Relaxed structures from a DFT study of an interstitial O2 molecule in amorphous In-Zn oxide (In:Zn = 1:2)

They can include metastable forms and reference structures, such as a clean host or a free molecule. Learned potentials proposed many of the starting structures, and made any amorphous part.

A periodic cell (In24O86Zn48, net moment 2 μB), relaxed in r2SCAN:
158
Lattice="12.443 0 0 0 12.443 0 0 0 12.443" pbc="T T T"
O 8.823 6.017 0.09
O 1.551 6.539 0.137
O 8.972 9.594 0.223
O 3.735 10.803 0.311
Zn 7.768 1.823 0.548
In 3.797 6.16 0.582
In 11.076 9.502 0.598
In 4.379 0.385 0.683
O 2.135 0.31 1.081
O 4.052 8.252 1.056
Zn 0.728 1.672 1.21
O 8.502 0.096 1.323
O 11.131 1.993 1.275
O 4.757 2.292 1.381
O 0.75 9.632 1.388
O 11.271 7.554 1.481
Zn 6.045 7.99 1.525
O 6.56 10.358 1.458
O 0.756 3.78 1.71
O 5.761 5.961 1.678
Zn 3.179 3.252 1.817
In 10.525 0.018 1.873
In 7.854 5.229 1.915
In 1.021 7.589 1.861
O 7.617 3.04 2.124
In 8.386 9.66 2.312
Zn 11.317 3.624 2.353
O 7.854 7.657 2.4
In 3.937 10.017 2.354
O 3.279 5.158 2.479
O 10.403 10.313 2.568
O 9.828 4.886 2.747
Zn 6.696 11.891 2.686
O 0.034 0.084 2.841
O 4.552 12.057 2.784
Zn 5.815 2.542 2.936
Zn 10.651 6.618 3.034
Zn 2.507 0.195 3.078
Zn 0.51 10.634 3.079
Zn 1.49 4.809 3.199
O 2.427 2.101 3.284
O 0.123 6.197 3.309
O 2.382 7.772 3.493
Zn 8.366 1.854 3.631
In 5.044 5.493 3.613
O 5.14 8.946 3.683
O 2.395 10.803 3.814
O 6.598 0.983 3.851
O 9.906 0.664 3.977
O 7.781 10.729 4.037
O 7.192 5.391 4.053
O 11.439 3.208 4.294
Zn 7.991 7.149 4.318
O 0.023 9.298 4.424
Zn 10.575 9.451 4.401
O 5.006 3.543 4.484
In 11.963 1.151 4.566
Zn 9.584 4.133 4.564
O 9.962 7.557 4.575
Zn 4.952 0.325 4.738
In 0.782 7.404 4.865
Zn 6.327 9.78 5.021
O 1.852 4.758 5.122
In 3.72 8.264 5.051
Zn 8.95 11.835 5.142
In 2.904 2.794 5.167
O 8.272 2.928 5.272
O 4.663 6.385 5.506
Zn 6.659 4.015 5.641
Zn 1.395 10.327 5.626
O 7.315 8.234 5.737
O 0.168 11.874 5.76
O 0.864 2.15 5.928
O 5.589 11.363 5.919
In 12.36 4.205 5.978
O 9.985 10.354 6.005
O 3.65 1.001 6.06
O 10.257 4.862 6.22
Zn 10.511 6.785 6.322
O 1.936 8.496 6.289
Zn 3.288 5.418 6.482
O 0.017 6.38 6.516
O 4.713 8.939 6.733
Zn 6.237 7.016 6.789
Zn 8.637 9.165 6.811
O 8.585 0.122 6.984
Zn 8.1 1.977 6.965
O 3.194 3.629 7.138
Zn 11.215 11.337 7.112
In 1.348 0.539 7.231
O 7.263 5.3 7.169
Zn 6.796 11.954 7.319
O 6.283 2.714 7.372
In 4.254 10.842 7.5
O 2.17 11.05 7.58
Zn 9.117 4.498 7.739
O 9.632 7.737 7.711
Zn 1.303 7.323 7.77
In 4.382 1.993 7.929
O 12.265 3.718 8.075
O 3.052 6.5 8.104
O 7.575 10.26 8.051
O 11.848 0.407 8.175
O 9.188 2.658 8.437
Zn 4.231 8 8.421
O 5.269 0.073 8.495
Zn 11.124 2.173 8.478
Zn 1.754 3.438 8.512
Zn 6.312 4.22 8.649
O 2.363 1.604 8.744
O 6.148 7.549 8.769
Zn 8.965 11.364 8.773
Zn 8.209 6.717 8.87
O 10.805 10.495 9.004
O 0.095 7.314 9.261
O 9.842 5.418 9.38
O 3.966 9.696 9.36
O 4.553 3.745 9.51
In 11.909 5.26 9.509
In 10.6 8.443 9.473
Zn 2.093 10.393 9.49
Zn 6.916 9.243 9.57
Zn 3.374 5.391 9.734
O 1.522 4.75 9.97
O 7.228 5.285 9.972
O 8.589 8.237 10.118
Zn 8.975 1.678 10.196
O 10.985 1.654 10.37
In 11.458 12.08 10.364
Zn 5.447 12.356 10.426
O 1.159 11.843 10.481
O 8.877 12.194 10.481
Zn 1.952 1.202 10.647
Zn 5.985 6.578 10.617
O 6.13 10.526 10.806
Zn 8.8 4.711 10.996
O 4.08 6.731 10.958
O 3.887 1.03 11.104
Zn 0.895 7.748 11.098
O 1.993 9.297 11.124
Zn 4.176 2.922 11.239
O 11.363 8.134 11.411
In 4.402 9.169 11.507
O 11.532 4.781 11.621
O 8.876 2.899 11.704
O 0.879 2.321 11.761
O 6.24 3.28 11.787
Zn 11 2.756 11.93
O 6.303 7.981 11.934
Zn 8.256 7.866 12.006
O 6.382 0.554 12.118
In 1.173 4.382 12.107
In 7.659 11.261 12.138
O 6.341 4.425 12.217
O 3.268 4.167 12.37
Zn 10.774 6.406 12.436
In 1.551 11.014 12.425
O 11.566 11.486 12.441

A periodic cell (In24O86Zn48, net moment 2 μB), relaxed in HSE06:
158
Lattice="12.443 0 0 0 12.443 0 0 0 12.443" pbc="T T T"
O 11.547 11.474 0
O 8.819 6.012 0.109
O 1.547 6.55 0.147
O 8.965 9.601 0.222
O 3.74 10.807 0.317
Zn 7.826 1.807 0.57
In 3.789 6.173 0.585
In 11.061 9.502 0.598
In 4.382 0.395 0.679
O 2.125 0.298 1.069
O 4.069 8.259 1.055
Zn 0.729 1.676 1.196
O 8.522 0.079 1.328
O 11.137 1.984 1.28
O 4.75 2.29 1.38
O 0.738 9.63 1.373
O 11.274 7.561 1.474
Zn 6.053 7.967 1.507
O 6.563 10.372 1.454
O 0.762 3.792 1.71
O 5.775 5.944 1.672
Zn 3.188 3.265 1.821
In 10.534 0.011 1.882
In 7.867 5.227 1.939
In 1.013 7.599 1.859
O 7.629 3.048 2.127
In 8.376 9.678 2.301
In 3.963 10.033 2.348
Zn 11.331 3.61 2.37
O 7.853 7.684 2.399
O 3.293 5.176 2.475
O 10.387 10.309 2.562
Zn 6.703 11.899 2.685
O 9.836 4.886 2.76
O 4.556 12.066 2.774
O 0.024 0.081 2.853
Zn 5.821 2.54 2.924
Zn 10.658 6.621 3.029
Zn 2.516 0.201 3.057
Zn 0.523 10.633 3.063
Zn 1.501 4.834 3.196
O 2.432 2.106 3.284
O 0.132 6.218 3.305
O 2.365 7.779 3.492
Zn 8.365 1.853 3.65
In 5.056 5.49 3.604
O 5.116 8.961 3.695
O 2.401 10.806 3.791
O 6.602 0.989 3.85
O 9.913 0.662 3.987
O 7.194 5.41 4.05
O 7.777 10.726 4.034
O 11.447 3.195 4.308
Zn 7.995 7.173 4.31
O 0.018 9.315 4.418
Zn 10.571 9.458 4.4
O 5.014 3.556 4.472
In 11.964 1.141 4.571
Zn 9.602 4.134 4.581
O 9.97 7.558 4.575
Zn 4.969 0.323 4.746
In 0.77 7.433 4.853
In 3.708 8.258 5.045
Zn 6.319 9.78 5.021
O 1.844 4.732 5.119
Zn 8.945 11.831 5.148
In 2.892 2.787 5.163
O 8.279 2.936 5.28
O 4.654 6.387 5.486
Zn 6.662 4.013 5.641
Zn 1.406 10.341 5.605
O 7.315 8.241 5.741
O 0.172 11.878 5.771
O 0.858 2.134 5.932
O 5.58 11.358 5.933
O 3.665 1.021 6.047
In 12.368 4.199 5.98
O 9.984 10.356 6.01
O 10.281 4.86 6.23
Zn 10.519 6.783 6.323
O 1.927 8.507 6.274
Zn 3.285 5.412 6.471
O 0.029 6.384 6.485
O 4.686 8.947 6.723
Zn 6.244 7.009 6.778
Zn 8.642 9.159 6.823
O 8.562 0.12 6.989
Zn 8.097 1.979 6.973
O 3.19 3.622 7.123
Zn 11.227 11.323 7.119
In 1.334 0.539 7.243
O 7.272 5.299 7.182
Zn 6.785 11.934 7.338
O 6.277 2.712 7.383
In 4.249 10.839 7.505
O 2.183 11.07 7.584
Zn 9.136 4.486 7.744
O 9.646 7.734 7.718
Zn 1.291 7.315 7.754
In 4.376 1.993 7.909
O 12.27 3.725 8.076
O 3.044 6.505 8.091
O 7.584 10.255 8.066
O 11.852 0.396 8.185
O 9.202 2.647 8.437
Zn 4.23 8.006 8.411
O 5.252 0.074 8.497
Zn 11.14 2.166 8.495
Zn 1.762 3.442 8.511
O 2.36 1.603 8.739
Zn 6.299 4.222 8.655
O 6.142 7.546 8.757
Zn 8.967 11.369 8.778
Zn 8.206 6.698 8.88
O 10.802 10.489 9.019
O 0.084 7.307 9.258
O 9.852 5.41 9.383
O 3.969 9.697 9.365
O 4.524 3.75 9.495
In 11.913 5.258 9.514
In 10.593 8.439 9.477
Zn 2.105 10.405 9.499
Zn 6.92 9.234 9.576
Zn 3.359 5.413 9.733
O 1.516 4.751 9.975
O 7.217 5.276 9.991
O 8.593 8.217 10.119
Zn 8.989 1.677 10.202
O 10.996 1.628 10.382
In 11.451 12.062 10.379
Zn 5.441 12.355 10.432
O 1.143 11.827 10.5
O 8.859 12.195 10.485
Zn 1.934 1.179 10.64
Zn 5.981 6.593 10.607
O 6.13 10.525 10.811
Zn 8.804 4.718 11.002
O 4.082 6.727 10.97
O 3.873 1.023 11.112
Zn 0.89 7.762 11.1
O 2.004 9.301 11.131
Zn 4.079 2.924 11.199
O 11.356 8.145 11.407
In 4.413 9.181 11.515
O 11.542 4.787 11.618
O 8.888 2.899 11.707
O 6.242 3.256 11.683
O 0.898 2.339 11.758
Zn 11.005 2.751 11.932
O 6.303 7.993 11.922
Zn 8.255 7.868 12.01
O 6.383 0.549 12.135
In 1.171 4.393 12.115
In 7.65 11.266 12.14
O 6.284 4.314 12.232
O 3.258 4.185 12.372
Zn 10.771 6.41 12.432
In 1.563 10.999 12.43

A periodic cell (In24O86Zn48, charge -1, net moment 1 μB), relaxed in r2SCAN:
158
Lattice="12.443 0 0 0 12.443 0 0 0 12.443" pbc="T T T"
Zn 10.766 6.376 0
In 1.555 10.972 0.013
O 11.518 11.462 0.031
O 8.812 6.003 0.111
O 1.534 6.531 0.161
O 8.911 9.556 0.259
O 3.745 10.778 0.288
Zn 7.697 1.856 0.516
In 3.757 6.131 0.558
In 11.031 9.482 0.631
In 4.331 0.41 0.688
O 2.129 0.26 1.121
O 4.139 8.196 1.054
Zn 0.742 1.633 1.251
O 11.176 1.941 1.337
O 4.777 2.341 1.325
O 8.466 0.075 1.368
Zn 6.093 7.766 1.405
O 0.714 9.606 1.4
O 11.242 7.528 1.494
O 6.483 10.357 1.513
O 5.786 5.763 1.561
O 0.785 3.769 1.723
Zn 3.173 3.245 1.815
In 7.863 5.138 1.902
In 0.985 7.57 1.89
In 10.504 12.423 1.903
O 7.602 3.003 2.145
In 8.305 9.613 2.348
In 4.292 10.037 2.251
Zn 11.342 3.598 2.37
O 7.803 7.605 2.405
O 3.281 5.157 2.471
O 10.322 10.271 2.58
Zn 6.796 11.974 2.658
O 9.827 4.846 2.754
O 4.567 12.095 2.781
O 0.016 0.009 2.876
Zn 5.786 2.535 2.927
Zn 10.615 6.595 3.044
Zn 2.551 0.126 3.132
Zn 0.603 10.596 3.106
Zn 1.495 4.827 3.205
O 2.453 2.052 3.274
O 0.077 6.163 3.332
O 2.342 7.671 3.519
Zn 8.367 1.851 3.648
In 5.043 5.486 3.587
O 5.163 8.904 3.734
O 6.59 1.007 3.881
O 2.436 10.772 3.921
O 9.886 0.637 4.005
O 7.159 5.371 4.051
O 7.745 10.724 4.057
O 11.436 3.17 4.308
Zn 7.956 7.122 4.333
O 0.005 9.265 4.412
Zn 10.562 9.447 4.401
O 4.975 3.541 4.468
In 11.95 1.105 4.578
Zn 9.598 4.1 4.575
O 9.927 7.543 4.577
Zn 4.973 0.327 4.77
In 0.747 7.375 4.89
In 3.664 8.299 5.024
O 1.833 4.73 5.119
Zn 6.309 9.764 5.087
In 2.894 2.762 5.165
Zn 8.923 11.81 5.174
O 8.267 2.928 5.281
O 4.642 6.395 5.487
Zn 6.629 3.986 5.654
Zn 1.379 10.323 5.654
O 7.303 8.205 5.767
O 0.129 11.849 5.8
O 0.857 2.116 5.925
In 12.358 4.172 5.993
O 9.97 10.329 6.019
O 5.604 11.373 5.953
O 3.65 0.983 6.081
O 10.261 4.847 6.219
Zn 10.496 6.767 6.322
O 1.894 8.488 6.307
Zn 3.287 5.401 6.466
O 0.002 6.351 6.542
O 4.666 8.974 6.709
Zn 6.22 6.958 6.786
Zn 8.629 9.14 6.837
O 8.572 0.11 7.01
Zn 8.081 1.968 6.974
O 3.159 3.613 7.122
Zn 11.181 11.32 7.149
O 7.274 5.283 7.224
In 1.317 0.531 7.26
O 6.247 2.716 7.297
Zn 6.785 11.956 7.377
In 4.222 10.869 7.502
O 2.14 11.049 7.613
Zn 9.119 4.478 7.741
O 9.631 7.711 7.718
Zn 1.283 7.307 7.788
In 4.367 2.009 7.97
O 12.252 3.691 8.088
O 3.036 6.494 8.085
O 7.574 10.247 8.071
O 11.832 0.388 8.209
O 9.191 2.652 8.416
Zn 4.211 8.004 8.377
O 5.243 0.07 8.52
Zn 11.092 2.15 8.506
Zn 1.751 3.433 8.531
Zn 6.324 4.12 8.717
O 2.342 1.594 8.76
O 6.118 7.525 8.756
Zn 8.937 11.354 8.836
Zn 8.177 6.657 8.89
O 10.784 10.481 9.034
O 0.073 7.297 9.281
O 9.807 5.391 9.411
O 3.938 9.682 9.351
O 4.485 3.774 9.48
In 11.876 5.235 9.522
In 10.587 8.423 9.478
Zn 2.071 10.395 9.515
Zn 6.893 9.209 9.57
Zn 3.354 5.384 9.714
O 1.494 4.753 9.971
O 7.183 5.242 10.054
O 8.575 8.208 10.102
O 6.8 2.303 10.169
Zn 8.871 1.727 10.255
O 10.92 1.636 10.386
In 11.429 12.079 10.405
O 1.144 11.836 10.531
O 8.871 12.177 10.541
Zn 5.446 12.381 10.46
Zn 5.929 6.532 10.601
Zn 1.977 1.207 10.679
O 6.119 10.51 10.796
O 4.036 6.752 10.944
O 3.89 1.073 11.121
Zn 8.743 4.653 11.053
Zn 0.866 7.73 11.119
O 1.979 9.272 11.137
O 6.424 2.82 11.344
Zn 4.405 2.981 11.317
O 11.332 8.13 11.429
In 4.388 9.137 11.471
O 11.553 4.781 11.637
O 0.845 2.287 11.789
O 9.011 2.927 11.861
O 6.314 7.96 11.872
Zn 11.021 2.709 11.973
Zn 8.268 7.827 11.98
In 1.175 4.349 12.1
In 7.644 11.226 12.147
O 6.327 0.437 12.239
O 3.266 4.158 12.349

A periodic cell (In24O86Zn48, charge -1, net moment 1 μB), relaxed in HSE06:
158
Lattice="12.443 0 0 0 12.443 0 0 0 12.443" pbc="T T T"
In 1.591 10.947 0.02
O 11.479 11.462 0.035
O 8.816 6.001 0.126
O 1.534 6.539 0.174
O 8.909 9.566 0.251
O 3.77 10.769 0.265
Zn 7.701 1.855 0.519
In 3.749 6.134 0.559
In 11.024 9.491 0.629
In 4.327 0.415 0.693
O 4.177 8.188 1.03
O 2.131 0.229 1.128
Zn 0.739 1.608 1.251
O 11.176 1.943 1.345
O 4.754 2.336 1.331
O 8.476 0.074 1.365
Zn 6.122 7.712 1.358
O 0.708 9.616 1.395
O 11.245 7.542 1.487
O 6.506 10.368 1.497
O 5.8 5.742 1.563
O 0.808 3.776 1.734
Zn 3.163 3.258 1.824
In 7.873 5.123 1.915
In 0.973 7.585 1.883
In 10.502 12.424 1.907
O 7.604 3.006 2.145
In 4.408 10.031 2.182
In 8.307 9.622 2.333
Zn 11.368 3.589 2.392
O 7.805 7.629 2.398
O 3.298 5.18 2.471
O 10.308 10.272 2.572
Zn 6.828 11.992 2.641
O 9.834 4.842 2.762
O 4.569 12.069 2.765
O 12.437 0.02 2.881
Zn 5.782 2.542 2.918
Zn 10.619 6.596 3.035
Zn 2.571 0.12 3.139
Zn 0.618 10.607 3.11
Zn 1.511 4.865 3.209
O 2.47 2.047 3.284
O 0.084 6.188 3.327
O 2.316 7.695 3.513
In 5.054 5.487 3.586
Zn 8.36 1.852 3.657
O 5.137 8.924 3.734
O 6.581 1.012 3.867
O 9.881 0.637 4.01
O 7.161 5.386 4.04
O 7.741 10.723 4.04
O 2.394 10.823 3.998
O 11.442 3.158 4.326
Zn 7.957 7.14 4.32
O 12.429 9.289 4.416
Zn 10.547 9.455 4.4
O 4.981 3.557 4.461
In 11.941 1.096 4.585
Zn 9.612 4.101 4.588
O 9.929 7.54 4.572
Zn 4.99 0.316 4.773
In 0.726 7.416 4.877
In 3.641 8.318 5.004
O 1.829 4.701 5.119
Zn 6.299 9.767 5.076
In 2.884 2.751 5.169
Zn 8.912 11.807 5.178
O 8.273 2.931 5.285
O 4.625 6.412 5.465
Zn 6.629 3.973 5.652
Zn 1.365 10.35 5.671
O 7.297 8.21 5.762
O 0.092 11.867 5.829
O 0.851 2.101 5.932
In 12.365 4.167 5.995
O 9.954 10.33 6.024
O 5.603 11.367 5.965
O 3.676 1.003 6.072
O 10.28 4.841 6.229
Zn 10.501 6.761 6.316
O 1.876 8.496 6.298
Zn 3.281 5.401 6.452
O 0.011 6.351 6.505
O 4.625 8.994 6.689
Zn 6.224 6.948 6.767
Zn 8.627 9.129 6.844
O 8.548 0.105 7.017
Zn 8.08 1.967 6.981
O 3.162 3.61 7.115
O 7.282 5.28 7.222
Zn 11.169 11.311 7.167
In 1.283 0.537 7.282
O 6.241 2.71 7.302
Zn 6.773 11.931 7.401
In 4.204 10.877 7.491
O 2.136 11.074 7.622
Zn 9.137 4.466 7.746
O 9.648 7.708 7.718
Zn 1.269 7.293 7.77
In 4.363 2.002 7.95
O 12.259 3.697 8.089
O 3.026 6.494 8.077
O 7.582 10.237 8.086
O 11.827 0.378 8.243
Zn 4.204 8.013 8.349
O 9.201 2.64 8.419
O 5.218 0.062 8.523
Zn 11.105 2.15 8.532
Zn 1.762 3.434 8.53
Zn 6.305 4.13 8.706
O 6.103 7.52 8.735
O 2.339 1.59 8.757
Zn 8.939 11.348 8.846
Zn 8.186 6.643 8.887
O 10.783 10.474 9.054
O 0.063 7.283 9.278
O 3.935 9.684 9.345
O 9.825 5.381 9.413
O 4.473 3.775 9.473
In 11.884 5.227 9.533
In 10.588 8.416 9.476
Zn 2.08 10.409 9.525
Zn 6.896 9.191 9.57
Zn 3.341 5.395 9.715
O 1.49 4.745 9.982
O 7.188 5.242 10.042
O 8.588 8.191 10.092
O 6.798 2.307 10.188
Zn 8.886 1.724 10.257
O 10.934 1.621 10.408
In 11.429 12.071 10.424
O 8.857 12.18 10.543
Zn 5.415 12.352 10.472
Zn 5.928 6.533 10.578
O 1.137 11.821 10.564
Zn 1.974 1.194 10.681
O 6.124 10.498 10.797
O 4.041 6.748 10.952
O 3.885 1.067 11.136
Zn 8.741 4.663 11.056
Zn 0.862 7.734 11.118
O 1.991 9.265 11.139
O 6.413 2.807 11.333
Zn 4.384 2.984 11.307
O 11.33 8.142 11.425
In 4.394 9.122 11.45
O 11.569 4.784 11.642
O 0.867 2.289 11.806
O 6.329 7.957 11.842
O 9.005 2.927 11.851
Zn 11.014 2.708 11.985
Zn 8.282 7.832 11.97
In 1.178 4.343 12.111
In 7.646 11.235 12.136
O 6.319 0.421 12.261
O 3.264 4.176 12.349
Zn 10.77 6.382 12.44

A periodic cell (In24O86Zn48, charge -2), relaxed in r2SCAN:
158
Lattice="12.443 0 0 0 12.443 0 0 0 12.443" pbc="T T T"
In 1.52 10.981 0.004
O 11.55 11.433 0.031
O 8.797 6.004 0.101
O 1.551 6.517 0.142
O 8.946 9.521 0.227
O 3.705 10.794 0.314
Zn 7.352 2.134 0.405
In 3.796 6.147 0.542
In 11.054 9.441 0.624
In 4.33 0.401 0.694
O 4.099 8.22 1.029
O 2.11 0.277 1.109
Zn 0.738 1.658 1.212
O 11.164 1.905 1.324
O 4.813 2.316 1.385
Zn 6.113 7.941 1.428
O 0.734 9.579 1.404
O 11.277 7.486 1.475
O 6.403 10.195 1.515
O 8.505 12.094 1.52
O 5.791 5.878 1.573
O 0.75 3.763 1.708
Zn 3.217 3.256 1.807
In 7.855 5.206 1.916
In 1.02 7.542 1.881
In 10.53 12.378 1.915
O 7.579 3.04 2.143
In 8.361 9.716 2.311
In 4.164 10.012 2.303
Zn 11.315 3.576 2.357
O 7.869 7.664 2.399
O 3.284 5.168 2.466
O 10.43 10.202 2.603
Zn 6.727 11.918 2.622
O 9.826 4.846 2.748
O 4.559 12.071 2.787
O 0.032 12.434 2.898
Zn 5.792 2.542 3.002
Zn 10.631 6.593 3.037
Zn 2.504 0.137 3.108
Zn 0.56 10.554 3.11
Zn 1.492 4.791 3.187
O 2.453 2.068 3.254
O 0.097 6.155 3.329
O 2.359 7.691 3.528
Zn 8.359 1.839 3.614
In 5.046 5.522 3.581
O 5.126 8.886 3.753
O 6.599 0.971 3.866
O 2.424 10.763 3.874
O 9.888 0.636 3.996
O 7.159 5.413 4.043
O 7.734 10.706 4.069
O 11.439 3.16 4.297
Zn 7.965 7.176 4.311
Zn 10.571 9.409 4.429
O 4.977 3.58 4.489
O 0.021 9.253 4.467
In 11.944 1.096 4.585
Zn 9.599 4.098 4.569
O 9.951 7.513 4.59
Zn 4.966 0.297 4.753
In 0.766 7.352 4.892
In 2.896 2.764 5.148
O 1.833 4.728 5.103
In 3.671 8.276 5.077
Zn 6.301 9.76 5.069
O 8.25 2.932 5.242
Zn 8.906 11.809 5.156
O 4.653 6.387 5.507
Zn 6.646 4.044 5.687
Zn 1.389 10.312 5.659
O 7.3 8.215 5.77
O 0.139 11.838 5.811
O 0.858 2.103 5.918
In 12.367 4.154 5.993
O 9.967 10.338 6.014
O 5.589 11.356 5.953
O 3.656 0.991 6.051
O 10.28 4.82 6.218
Zn 10.505 6.74 6.332
O 1.898 8.475 6.322
Zn 3.303 5.382 6.472
O 0.016 6.331 6.545
Zn 6.242 6.954 6.803
O 4.66 8.97 6.755
Zn 8.627 9.148 6.835
Zn 8.079 1.981 6.945
O 8.576 0.122 6.991
O 3.13 3.6 7.106
O 7.335 5.317 7.186
Zn 11.176 11.318 7.154
In 1.309 0.523 7.272
O 6.252 2.739 7.28
Zn 6.789 11.97 7.352
In 4.25 10.864 7.556
O 2.157 11.043 7.617
Zn 9.109 4.488 7.74
O 9.648 7.723 7.702
Zn 1.288 7.288 7.796
In 4.371 2.01 7.936
O 12.259 3.673 8.09
O 3.043 6.484 8.083
O 7.579 10.263 8.065
O 11.817 0.397 8.209
O 9.176 2.658 8.402
Zn 4.21 7.992 8.421
O 5.258 0.086 8.501
Zn 11.066 2.156 8.517
Zn 1.755 3.415 8.547
O 2.354 1.577 8.753
Zn 8.175 6.666 8.849
O 6.127 7.561 8.755
Zn 8.936 11.36 8.842
Zn 6.388 3.919 8.891
O 10.788 10.481 9.034
O 0.073 7.285 9.276
O 4.444 3.731 9.443
O 9.816 5.397 9.407
O 3.942 9.674 9.396
In 11.875 5.22 9.522
In 10.587 8.418 9.475
Zn 2.058 10.396 9.518
Zn 6.9 9.243 9.585
Zn 3.369 5.356 9.699
O 1.496 4.751 9.968
O 7.195 5.284 9.994
O 6.74 2.145 10.13
O 8.573 8.209 10.084
Zn 8.793 1.747 10.267
O 10.881 1.651 10.394
In 11.415 12.1 10.41
Zn 5.648 0.214 10.456
O 1.135 11.861 10.517
Zn 5.933 6.552 10.576
O 8.908 12.173 10.552
Zn 2.023 1.199 10.681
O 6.161 10.615 10.773
O 4.046 6.708 10.925
Zn 8.686 4.649 11.043
O 3.926 1.075 11.146
Zn 0.869 7.715 11.112
O 1.918 9.293 11.124
Zn 4.427 2.997 11.31
O 6.367 2.958 11.336
O 11.328 8.097 11.418
In 4.453 9.235 11.496
O 11.556 4.759 11.638
O 0.864 2.289 11.758
O 6.302 8.004 11.839
O 8.974 2.947 11.87
Zn 10.962 2.726 11.979
Zn 8.259 7.822 11.966
In 1.188 4.344 12.093
In 7.681 11.223 12.145
O 6.383 0.429 12.405
O 3.279 4.149 12.371
Zn 10.755 6.351 12.429

A periodic cell (In24O86Zn48, charge -2), relaxed in HSE06:
158
Lattice="12.443 0 0 0 12.443 0 0 0 12.443" pbc="T T T"
O 6.379 0.416 0.004
In 1.525 10.965 0.007
O 11.535 11.421 0.029
O 8.797 6.004 0.113
O 1.55 6.525 0.153
O 8.942 9.531 0.217
O 3.709 10.788 0.308
Zn 7.351 2.139 0.405
In 3.796 6.152 0.541
In 11.045 9.442 0.623
In 4.321 0.4 0.7
O 4.126 8.221 1.007
O 2.101 0.252 1.113
Zn 0.737 1.648 1.202
O 11.165 1.902 1.328
O 4.787 2.309 1.389
Zn 6.131 7.914 1.401
O 0.726 9.581 1.402
O 11.282 7.493 1.469
O 6.404 10.195 1.506
O 8.524 12.09 1.503
O 5.8 5.872 1.576
O 0.767 3.771 1.715
Zn 3.205 3.269 1.816
In 7.861 5.202 1.927
In 1.015 7.552 1.876
In 10.533 12.376 1.922
O 7.574 3.053 2.139
In 8.354 9.73 2.294
In 4.227 10.013 2.269
Zn 11.337 3.565 2.377
O 7.872 7.689 2.393
O 3.298 5.189 2.466
O 10.412 10.198 2.593
Zn 6.74 11.94 2.587
O 9.831 4.841 2.755
O 4.558 12.059 2.777
O 0.01 12.434 2.909
Zn 5.785 2.551 2.993
Zn 10.637 6.59 3.029
Zn 2.516 0.136 3.108
Zn 0.577 10.558 3.107
Zn 1.506 4.824 3.191
O 2.461 2.066 3.265
O 0.106 6.179 3.327
O 2.337 7.707 3.528
Zn 8.348 1.847 3.624
In 5.055 5.523 3.58
O 6.594 0.978 3.845
O 5.097 8.899 3.759
O 2.41 10.788 3.907
O 9.886 0.645 3.998
O 7.159 5.434 4.029
O 7.728 10.718 4.044
O 11.449 3.147 4.312
Zn 7.972 7.192 4.303
Zn 10.56 9.415 4.424
O 4.986 3.598 4.483
O 0.007 9.278 4.473
In 11.941 1.088 4.591
Zn 9.618 4.097 4.583
O 9.959 7.511 4.585
Zn 4.988 0.287 4.754
In 0.747 7.392 4.881
Zn 6.3 9.769 5.042
O 1.831 4.697 5.104
In 3.655 8.281 5.073
In 2.89 2.756 5.152
O 8.252 2.943 5.248
Zn 8.897 11.813 5.152
O 4.64 6.396 5.491
Zn 6.657 4.06 5.697
Zn 1.394 10.335 5.656
O 7.298 8.235 5.758
O 0.124 11.85 5.832
O 0.854 2.085 5.927
O 3.692 1.017 6.035
In 12.379 4.147 5.996
O 9.954 10.346 6.009
O 5.577 11.339 5.96
O 10.309 4.811 6.225
Zn 10.512 6.732 6.326
O 1.885 8.483 6.314
Zn 3.299 5.38 6.466
O 0.029 6.332 6.51
Zn 6.241 6.971 6.785
O 4.621 8.971 6.759
Zn 8.631 9.142 6.838
O 8.543 0.124 6.989
Zn 8.071 1.986 6.952
O 3.132 3.596 7.103
O 7.387 5.364 7.162
Zn 11.177 11.3 7.161
In 1.277 0.524 7.295
O 6.251 2.763 7.3
Zn 6.775 11.937 7.363
In 4.237 10.858 7.558
O 2.161 11.065 7.626
Zn 9.128 4.478 7.739
O 9.673 7.73 7.697
Zn 1.276 7.273 7.781
In 4.367 2.005 7.916
O 12.263 3.677 8.092
O 3.033 6.479 8.082
O 7.592 10.255 8.079
O 11.804 0.386 8.225
O 9.18 2.651 8.407
Zn 4.2 7.993 8.425
O 5.237 0.079 8.493
Zn 11.073 2.155 8.54
Zn 1.762 3.412 8.547
O 2.35 1.57 8.745
O 6.117 7.558 8.742
Zn 8.168 6.645 8.825
Zn 8.945 11.363 8.838
Zn 6.367 3.875 8.945
O 10.789 10.471 9.047
O 0.061 7.269 9.273
O 9.832 5.39 9.406
O 3.944 9.674 9.414
O 4.419 3.702 9.451
In 11.881 5.212 9.532
In 10.584 8.408 9.473
Zn 2.064 10.41 9.53
Zn 6.912 9.228 9.587
Zn 3.36 5.349 9.704
O 1.488 4.742 9.977
O 7.191 5.265 9.987
O 8.579 8.178 10.07
O 6.723 2.106 10.159
Zn 8.8 1.743 10.267
O 10.896 1.633 10.411
In 11.415 12.088 10.422
Zn 5.632 0.204 10.461
O 1.126 11.86 10.537
O 8.902 12.175 10.547
Zn 5.939 6.555 10.559
Zn 2.022 1.191 10.679
O 6.178 10.621 10.776
O 4.06 6.678 10.932
Zn 8.696 4.665 11.04
Zn 0.858 7.72 11.113
O 1.894 9.301 11.122
O 3.922 1.06 11.162
O 6.356 2.919 11.323
Zn 4.411 2.986 11.325
O 11.315 8.103 11.414
In 4.489 9.255 11.498
O 11.566 4.759 11.642
O 0.889 2.298 11.768
O 6.312 8.012 11.814
O 8.966 2.948 11.852
Zn 10.951 2.721 11.986
Zn 8.271 7.827 11.957
In 1.19 4.345 12.101
In 7.695 11.239 12.134
O 3.275 4.163 12.378
Zn 10.757 6.354 12.427
